Relaxed structures: Pm-3n Mo3Ge(100) on Fm-3m TaN(100)

2 cells of Mo3Ge(100) on 5 of TaN(100), with [01-1] along [01-3]; the film is strained by −0.5% and −0.5% in the plane and +0.4% along its normal. The learned potential PET-MAD placed the film on the substrate, for up to three pairs of terminations. DFT then relaxed up to 6 Å on each side of the interface, with the rest of the substrate held and the rest of the film rigid, and the same atoms of each slab alone.

The interface (10 Ge, 30 Mo, 30 N and 30 Ta atoms), relaxed in r2SCAN+rVV10:
100
Lattice="3.1032 6.2063 0 -6.2063 3.1032 0 0 0 38.4" pbc="T T F"
N -3.381 3.003 7.039
N -0.277 3.003 7.039
N -3.381 6.106 7.039
N -0.277 6.106 7.039
N 2.826 6.106 7.039
Ta -1.831 1.448 7.4
Ta -4.934 4.551 7.4
Ta -1.831 4.551 7.4
Ta 1.272 4.551 7.4
Ta -1.831 7.654 7.4
Ta -3.341 3.025 9.325
Ta -0.238 3.025 9.325
Ta -3.341 6.128 9.325
Ta -0.238 6.128 9.325
Ta 2.865 6.128 9.325
N -1.789 1.476 9.576
N -4.892 4.58 9.576
N -1.789 4.58 9.576
N 1.314 4.58 9.576
N -1.789 7.683 9.576
N -3.404 3.011 11.58
N -0.301 3.011 11.58
N -3.404 6.114 11.58
N -0.301 6.114 11.58
N 2.802 6.114 11.58
Ta -1.844 1.462 11.791
Ta -4.947 4.565 11.791
Ta -1.844 4.565 11.791
Ta 1.259 4.565 11.791
Ta -1.844 7.668 11.791
Ta -3.192 3.028 13.822
Ta -0.424 3.011 13.827
Ta 2.835 5.964 13.791
Ta -0.225 6.121 13.77
Ta -3.319 6.274 13.784
N -4.911 4.573 13.859
N 1.155 4.474 14.03
N -1.639 7.737 14.031
N -1.769 1.305 14.098
N -1.822 4.74 14.091
N -3.462 3.005 16.034
N -0.152 3.03 16.039
Ta -4.919 4.557 15.992
N -3.304 5.979 16.023
N 2.778 6.264 16.027
Ta -1.834 1.659 16.223
Ta -1.784 4.389 16.213
Ta 1.44 4.6 16.168
N -0.253 6.122 16.177
Ta -1.951 7.646 16.164
N -4.905 4.569 18.119
N 1.155 4.512 18.232
Ta -3.542 6.165 18.245
N -1.656 7.732 18.231
Ta -3.164 9.179 18.24
N -1.73 1.541 18.313
N -1.874 4.497 18.311
Ta -0.253 6.122 18.586
Ta -3.354 2.929 19.032
Ta -0.25 3.111 19.029
Mo -1.355 0.772 20.32
Mo -2.249 5.266 20.321
Ge -3.351 7.674 21.157
Mo 0.942 2.648 21.491
Ge -1.798 3.019 21.522
Mo -4.538 3.389 21.495
Mo 0.173 4.95 21.54
Mo -0.667 7.294 21.539
Mo -1.003 0.676 22.787
Mo -2.593 5.361 22.789
Mo -2.946 2.638 23.992
Mo -0.65 3.399 23.991
Mo 1.728 4.196 23.96
Ge -4.901 4.571 23.971
Ge -0.247 6.122 23.969
Mo -2.222 8.048 23.96
Mo -1.03 0.693 25.236
Mo -2.566 5.345 25.236
Mo 0.916 2.632 26.448
Ge -1.798 3.018 26.448
Mo -4.513 3.408 26.449
Mo 0.142 4.959 26.449
Mo -0.635 7.287 26.448
Ge -3.35 7.673 26.448
Mo -1.02 0.692 27.73
Mo -2.572 5.346 27.73
Ge -4.898 4.57 28.815
Ge -0.243 6.122 28.815
Mo -2.958 2.631 28.875
Mo -0.641 3.403 28.872
Mo 1.696 4.182 28.875
Mo -2.192 8.058 28.872
Mo -1.019 0.692 30.296
Mo -2.571 5.347 30.296
Mo 0.919 2.633 31.104
Mo -4.506 3.399 31.104
Mo 0.149 4.951 31.104
Mo -0.633 7.288 31.104
Ge -1.794 3.019 31.317
Ge -3.346 7.674 31.317

The strained slab of Pm-3n Mo3Ge(100) alone (10 Ge and 30 Mo atoms), relaxed in r2SCAN+rVV10:
40
Lattice="3.1032 6.2063 0 -6.2063 3.1032 0 0 0 24" pbc="T T F"
Mo -0.854 0.779 6.522
Mo -2.738 5.325 6.522
Ge -1.795 3.041 7.414
Ge -3.343 7.697 7.406
Mo 0.941 2.596 7.592
Mo -0.616 7.265 7.592
Mo -4.502 3.41 7.804
Mo 0.152 4.968 7.792
Mo -1.017 0.716 8.844
Mo -2.569 5.369 8.845
Mo -0.659 3.409 10.05
Mo -2.919 2.651 10.059
Mo 1.735 4.207 10.053
Ge -4.899 4.603 10.137
Ge -0.245 6.156 10.12
Mo -2.207 8.059 10.062
Mo -1.017 0.699 11.366
Mo -2.559 5.357 11.366
Mo 0.926 2.641 12.56
Ge -1.788 3.027 12.56
Mo -4.503 3.417 12.56
Mo 0.152 4.968 12.56
Mo -0.625 7.296 12.56
Ge -3.34 7.682 12.56
Mo -1.01 0.701 13.841
Mo -2.562 5.355 13.841
Ge -4.888 4.579 14.927
Ge -0.233 6.131 14.927
Mo -2.948 2.64 14.987
Mo -0.631 3.412 14.984
Mo 1.706 4.191 14.987
Mo -2.182 8.067 14.984
Mo -1.009 0.701 16.408
Mo -2.561 5.356 16.408
Mo 0.929 2.642 17.216
Mo -4.496 3.408 17.216
Mo 0.159 4.96 17.216
Mo -0.623 7.297 17.216
Ge -1.784 3.028 17.428
Ge -3.336 7.683 17.428

The interface (10 Ge, 30 Mo, 30 N and 30 Ta atoms), relaxed in r2SCAN+rVV10:
100
Lattice="3.1032 6.2063 0 -6.2063 3.1032 0 0 0 38.4" pbc="T T F"
N -3.381 3.003 6.85
N -0.277 3.003 6.85
N -3.381 6.106 6.85
N -0.277 6.106 6.85
N 2.826 6.106 6.85
Ta -1.831 1.448 7.211
Ta -4.934 4.551 7.211
Ta -1.831 4.551 7.211
Ta 1.272 4.551 7.211
Ta -1.831 7.654 7.211
Ta -3.341 3.025 9.136
Ta -0.238 3.025 9.136
Ta -3.341 6.128 9.136
Ta -0.238 6.128 9.136
Ta 2.865 6.128 9.136
N -1.789 1.476 9.387
N -4.892 4.58 9.387
N -1.789 4.58 9.387
N 1.314 4.58 9.387
N -1.789 7.683 9.387
N -3.404 3.011 11.391
N -0.301 3.011 11.391
N -3.404 6.114 11.391
N -0.301 6.114 11.391
N 2.802 6.114 11.391
Ta -1.844 1.462 11.602
Ta -4.947 4.565 11.602
Ta -1.844 4.565 11.602
Ta 1.259 4.565 11.602
Ta -1.844 7.668 11.602
Ta -0.406 3.039 13.615
Ta -3.169 3.068 13.6
Ta -0.227 6.123 13.627
Ta -3.317 6.274 13.625
Ta 2.896 5.992 13.651
N -1.735 1.332 13.804
N 1.181 4.51 13.775
N -4.897 4.601 13.789
N -1.601 7.742 13.791
N -1.808 4.735 13.918
N -3.469 2.965 15.8
N -0.154 3.046 15.822
Ta 1.421 4.608 15.909
N -3.31 6.014 15.889
N -0.238 6.138 15.853
N 2.808 6.284 15.867
Ta -1.981 7.677 15.915
Ta -1.808 1.685 15.955
Ta -4.837 4.544 16.042
Ta -1.82 4.438 16.103
N -1.73 1.529 17.989
N 1.211 4.598 17.955
N -1.713 7.63 18.018
Ta -3.309 3.048 18.095
Ta 2.935 6.129 18.149
N -1.686 4.576 18.25
N -5.014 4.732 18.205
Ta -3.414 6.221 18.17
Ta -0.175 6.12 18.462
Ta -0.222 3.086 19.026
Mo -4.716 4.061 20.523
Mo -2.294 4.915 20.524
Ge -2.785 2.14 20.666
Ge -4.259 6.83 20.681
Mo 2.297 6.401 20.781
Mo -0.007 5.653 20.949
Mo -0.418 2.912 21.616
Mo -1.993 7.621 21.689
Mo -3.135 3.309 23.061
Ge -5.83 3.711 23.09
Ge -1.275 5.235 23.145
Mo -3.937 5.653 23.056
Mo 0.725 7.219 23.146
Mo 1.502 4.842 23.155
Mo -1.984 7.59 24.239
Mo -0.424 2.916 24.272
Ge -2.76 2.156 25.547
Mo -4.701 4.095 25.547
Mo -2.374 4.871 25.546
Mo -0.046 5.646 25.547
Mo 2.281 6.423 25.546
Ge -4.312 6.811 25.547
Mo -0.434 2.932 26.755
Mo -1.985 7.587 26.755
Mo -3.141 3.298 28.04
Ge -5.862 3.709 27.964
Mo 1.514 4.849 28.04
Ge -1.208 5.261 27.964
Mo -3.931 5.671 28.041
Mo 0.724 7.223 28.041
Mo -0.433 2.934 29.237
Mo -1.985 7.588 29.237
Mo -4.695 4.108 30.35
Mo -0.04 5.66 30.35
Mo -2.389 4.874 30.353
Mo 2.266 6.426 30.353
Ge -2.767 2.166 30.831
Ge -4.318 6.821 30.831
Mo -0.424 2.874 31.555
Mo -1.975 7.529 31.555

The strained slab of Pm-3n Mo3Ge(100) alone (10 Ge and 30 Mo atoms), relaxed in r2SCAN+rVV10:
40
Lattice="3.1032 6.2063 0 -6.2063 3.1032 0 0 0 24" pbc="T T F"
Ge -2.742 2.149 6.442
Ge -4.293 6.804 6.442
Mo -4.684 4.086 6.723
Mo -2.35 4.865 6.721
Mo -0.029 5.638 6.723
Mo 2.305 6.417 6.721
Mo -0.415 2.925 7.534
Mo -1.967 7.579 7.534
Mo -3.123 3.295 8.984
Ge -5.845 3.7 9.041
Mo 1.532 4.847 8.984
Ge -1.19 5.252 9.041
Mo -3.911 5.661 8.982
Mo 0.743 7.212 8.982
Mo -0.412 2.925 10.132
Mo -1.964 7.58 10.132
Ge -2.74 2.149 11.432
Mo -4.68 4.088 11.432
Mo -2.353 4.865 11.431
Mo -0.025 5.639 11.432
Mo 2.301 6.416 11.431
Ge -4.291 6.804 11.432
Mo -0.413 2.926 12.64
Mo -1.965 7.58 12.64
Ge -5.842 3.702 13.85
Ge -1.187 5.254 13.85
Mo -3.12 3.291 13.925
Mo 1.535 4.843 13.925
Mo -3.91 5.664 13.927
Mo 0.744 7.216 13.927
Mo -0.413 2.927 15.123
Mo -1.964 7.582 15.123
Mo -4.674 4.101 16.235
Mo -2.368 4.867 16.238
Mo -0.02 5.653 16.235
Mo 2.286 6.419 16.238
Ge -2.746 2.159 16.717
Ge -4.298 6.814 16.717
Mo -0.403 2.867 17.44
Mo -1.955 7.522 17.44
